Relaxed crystal structures

Ti4C (C2/m), relaxed in r2SCAN:
{"group": "C2/m", "cell": {"a": 5.248, "b": 2.988, "c": 9.842, "beta": 102.2}, "sites": [["Ti", "4i", 0.2077, 0, 0.6164], ["Ti", "4i", 0.3815, 0, 0.123], ["C", "2a", 0, 0, 0]]}

Ti4C (Cmce), relaxed in r2SCAN:
{"group": "Cmce", "cell": {"a": 5.884, "b": 10.496, "c": 4.897}, "sites": [["Ti", "8f", 0, 0.1674, 0.2295], ["Ti", "8e", 0.25, 0.4168, 0.25], ["C", "4a", 0, 0, 0]]}

Ti4C (Cmmm), relaxed in r2SCAN:
{"group": "Cmmm", "cell": {"a": 6.008, "b": 8.138, "c": 3.077}, "sites": [["Ti", "4i", 0, 0.2551, 0], ["Ti", "4h", 0.2409, 0, 0.5], ["C", "2a", 0, 0, 0]]}

Ti4C (Cmmm), relaxed in r2SCAN:
{"group": "Cmmm", "cell": {"a": 6.839, "b": 7.141, "c": 3.095}, "sites": [["Ti", "4g", 0.291, 0, 0], ["Ti", "4j", 0, 0.2078, 0.5], ["C", "2c", 0.5, 0, 0.5]]}

Ti4C (C2/m), relaxed in r2SCAN:
{"group": "C2/m", "cell": {"a": 5.24, "b": 9.06, "c": 46.909, "beta": 92.58}, "sites": [["Ti", "4i", 0.6881, 0, 0.0275], ["Ti", "8j", 0.6691, 0.3392, 0.0284], ["Ti", "4i", 0.0173, 0, 0.0793], ["Ti", "8j", 0.0353, 0.3395, 0.0785], ["Ti", "4i", 0.3968, 0, 0.1349], ["Ti", "8j", 0.3782, 0.3398, 0.135], ["Ti", "4i", 0.7364, 0, 0.1865], ["Ti", "8j", 0.7384, 0.3326, 0.1845], ["Ti", "4i", 0.1102, 0, 0.2362], ["Ti", "8j", 0.0789, 0.3223, 0.2374], ["Ti", "4i", 0.7885, 0, 0.2822], ["Ti", "8j", 0.7663, 0.3416, 0.2854], ["Ti", "4i", 0.1029, 0, 0.3348], ["Ti", "8j", 0.1332, 0.3436, 0.3315], ["Ti", "4i", 0.7791, 0, 0.383], ["Ti", "8j", 0.8188, 0.3195, 0.379], ["Ti", "4i", 0.1707, 0, 0.4256], ["Ti", "8j", 0.1298, 0.3191, 0.4296], ["Ti", "4i", 0.8463, 0, 0.4736], ["Ti", "8j", 0.8147, 0.3444, 0.4774], ["C", "2a", 0, 0, 0], ["C", "4i", 0.3525, 0, 0.0534], ["C", "8j", 0.3523, 0.3328, 0.0534], ["C", "4i", 0.706, 0, 0.1067], ["C", "4i", 0.0616, 0, 0.1604], ["C", "8j", 0.0609, 0.3331, 0.1602]]}

Ti4C (R3m), relaxed in r2SCAN:
{"group": "R3m", "cell": {"a": 6.026, "c": 114.174}, "sites": [["Ti", "3a", 0, 0, 0], ["Ti", "9b", 0.497, 0.503, -0.0006], ["Ti", "3a", 0, 0, 0.3535], ["Ti", "9b", 0.5076, 0.4924, 0.3542], ["Ti", "3a", 0, 0, 0.7105], ["Ti", "9b", 0.4927, 0.5073, 0.71], ["Ti", "3a", 0, 0, 0.0641], ["Ti", "9b", 0.5074, 0.4926, 0.0647], ["Ti", "3a", 0, 0, 0.421], ["Ti", "9b", 0.4927, 0.5073, 0.4204], ["Ti", "3a", 0, 0, 0.7745], ["Ti", "9b", 0.5071, 0.4929, 0.7752], ["Ti", "3a", 0, 0, 0.1314], ["Ti", "9b", 0.4955, 0.5045, 0.1311], ["Ti", "3a", 0, 0, 0.4853], ["Ti", "9b", 0.4985, 0.5015, 0.485], ["Ti", "3a", 0, 0, 0.8398], ["Ti", "9b", 0.5001, 0.4999, 0.8398], ["Ti", "3a", 0, 0, 0.526], ["Ti", "9b", 0.5, 0.5, 0.526], ["Ti", "3a", 0, 0, 0.8793], ["Ti", "9b", 0.4999, 0.5001, 0.8794], ["Ti", "3a", 0, 0, 0.5659], ["Ti", "9b", 0.5, 0.5, 0.5659], ["Ti", "3a", 0, 0, 0.9191], ["Ti", "9b", 0.5, 0.5, 0.9191], ["Ti", "3a", 0, 0, 0.6058], ["Ti", "9b", 0.5001, 0.4999, 0.6056], ["Ti", "3a", 0, 0, 0.9589], ["Ti", "9b", 0.5005, 0.4995, 0.959], ["Ti", "3a", 0, 0, 0.6458], ["Ti", "9b", 0.4995, 0.5005, 0.6452], ["C", "9b", 0.5008, 0.4992, 0.6769], ["C", "3a", 0, 0, 0.0321], ["C", "9b", 0.5, 0.5, 0.3873], ["C", "3a", 0, 0, 0.7425], ["C", "9b", 0.5, 0.5, 0.0978], ["C", "3a", 0, 0, 0.4529], ["C", "3a", 0, 0, 0.8079], ["C", "9b", 0.4992, 0.5008, 0.8082]]}

Ti4C (P21/m), relaxed in r2SCAN:
{"group": "P2_1/m", "cell": {"a": 7.03, "b": 3.021, "c": 7.076, "beta": 93.63}, "sites": [["Ti", "2e", 0.8389, 0.25, 0.4224], ["Ti", "2e", 0.079, 0.75, 0.1623], ["Ti", "2e", 0.3363, 0.25, 0.9166], ["Ti", "2e", 0.5846, 0.75, 0.6566], ["C", "2e", 0.8709, 0.25, 0.1298]]}

Ti4C (Pmn21), relaxed in r2SCAN:
{"group": "Pmn2_1", "cell": {"a": 3.063, "b": 38.419, "c": 5.069}, "sites": [["Ti", "2a", 0, 0.0001, 0.0263], ["Ti", "2a", 0, 0.0594, 0.3751], ["Ti", "2a", 0, 0.119, 1.0273], ["Ti", "2a", 0, 0.1779, 0.3771], ["Ti", "2a", 0, 0.24, 1.0242], ["Ti", "2a", 0, 0.302, 0.3491], ["Ti", "2a", 0, 0.3717, 0.7035], ["Ti", "2a", 0, 0.4319, 0.3643], ["Ti", "2a", 0, 0.5029, 1], ["Ti", "2a", 0, 0.5628, 0.3425], ["Ti", "2a", 0, 0.6334, 0.7042], ["Ti", "2a", 0, 0.6944, 0.3715], ["Ti", "2a", 0, 0.7627, 1.0182], ["Ti", "2a", 0, 0.8216, 0.3801], ["Ti", "2a", 0, 0.8815, 0.0287], ["Ti", "2a", 0, 0.9405, 0.375], ["C", "2a", 0, 0.3369, 0.0284], ["C", "2a", 0, 0.4678, 0.678], ["C", "2a", 0, 0.5988, 0.0292], ["C", "2a", 0, 0.729, 0.692]]}

Ti4C (R-3m), no spin, relaxed in r2SCAN:
{"group": "R-3m", "cell": {"a": 3.03, "c": 140.901}, "sites": [["Ti", "6c", 0, 0, 0.3415], ["Ti", "6c", 0, 0, 0.0263], ["Ti", "6c", 0, 0, 0.7093], ["Ti", "6c", 0, 0, 0.3942], ["Ti", "6c", 0, 0, 0.0773], ["Ti", "6c", 0, 0, 0.7612], ["Ti", "6c", 0, 0, 0.1103], ["Ti", "6c", 0, 0, 0.7932], ["Ti", "6c", 0, 0, 0.1426], ["Ti", "6c", 0, 0, 0.8253], ["C", "3a", 0, 0, 0], ["C", "6c", 0, 0, 0.3678], ["C", "6c", 0, 0, 0.7357]]}
